Relaxed crystal structures

TaSe5 (Cmcm), relaxed in rev-vdW-DF2:
{"group": "Cmcm", "cell": {"a": 3.525, "b": 13.384, "c": 12.589}, "sites": [["Ta", "4c", 0, 0.2016, 0.25], ["Se", "4c", 0, 0.8469, 0.25], ["Se", "8f", 0, 0.2945, 0.0628], ["Se", "8f", 0, 0.4203, 0.6554]]}

TiSe5 (Cmcm), relaxed in r2SCAN:
{"group": "Cmcm", "cell": {"a": 3.579, "b": 13.954, "c": 12.268}, "sites": [["Ti", "4c", 0, 0.1831, 0.25], ["Se", "4c", 0, 0.8208, 0.25], ["Se", "8f", 0, 0.2819, 0.0635], ["Se", "8f", 0, 0.4264, 0.6552]]}

HfTe5 (Cmcm), relaxed in rev-vdW-DF2:
{"group": "Cmcm", "cell": {"a": 3.989, "b": 14.596, "c": 13.733}, "sites": [["Hf", "4c", 0, 0.1855, 0.25], ["Te", "4c", 0, 0.8376, 0.25], ["Te", "8f", 0, 0.2917, 0.0659], ["Te", "8f", 0, 0.4281, 0.648]]}
